Relaxed structures from a DFT study of Mo8O23 (P2/c)

They can include metastable forms and reference structures, such as a clean host or a free molecule. Learned potentials proposed many of the starting structures, and made any amorphous part.

A crystal (16 Mo and 46 O atoms), relaxed in rev-vdW-DF2:
62
Lattice="13.5298 0 0.0295 0 3.9915 0 -4.8394 0 16.3598" pbc="T T T"
O 6.765 1.996 0.015
O 4.046 2.013 0.091
O 12.301 1.992 0.088
Mo 10.656 1.673 1.321
O 10.732 3.938 1.277
Mo 5.484 1.716 1.37
O 5.465 3.974 1.38
O 0.258 0.064 1.52
Mo 0.263 2.33 1.6
O 12.211 2.025 2.528
O 6.84 2.014 2.699
O 9.498 1.951 2.679
O 1.527 2.037 2.83
O 4.208 2.005 2.798
O 8.175 0.025 4.039
Mo 8.08 2.285 4.032
O 2.936 0.025 4.171
Mo 3.03 2.285 4.177
O 6.902 2.005 5.411
O 9.583 2.037 5.38
O 1.612 1.951 5.531
O 4.27 2.014 5.51
O -1.101 2.025 5.681
Mo 10.847 2.33 6.609
O 10.852 0.064 6.69
Mo 5.626 1.716 6.839
O 5.645 3.974 6.829
Mo 0.454 1.673 6.889
O 0.378 3.938 6.933
O -1.191 1.992 8.122
O 7.064 2.013 8.118
O 4.345 1.996 8.195
O 1.626 1.979 8.271
O 9.881 1.999 8.268
O 8.312 0.054 9.456
Mo 8.237 2.319 9.501
O 3.046 0.018 9.56
Mo 3.064 2.276 9.55
O -2.162 3.927 9.7
Mo -2.157 1.662 9.78
O 9.791 1.967 10.708
O 4.42 1.978 10.879
O 7.079 2.041 10.858
O -0.892 1.954 11.01
O 1.789 1.987 10.978
Mo 5.66 1.707 12.212
O 5.755 3.967 12.219
Mo 0.611 1.707 12.357
O 0.516 3.967 12.35
O 4.482 1.987 13.591
O 7.163 1.954 13.56
O -0.808 2.041 13.711
O 1.851 1.978 13.69
O -3.52 1.967 13.861
Mo 8.427 1.662 14.789
O 8.433 3.927 14.869
O 3.225 0.018 15.009
Mo 3.207 2.276 15.019
O -2.042 0.054 15.113
Mo -1.966 2.319 15.068
O -3.611 1.999 16.302
O 4.645 1.979 16.298
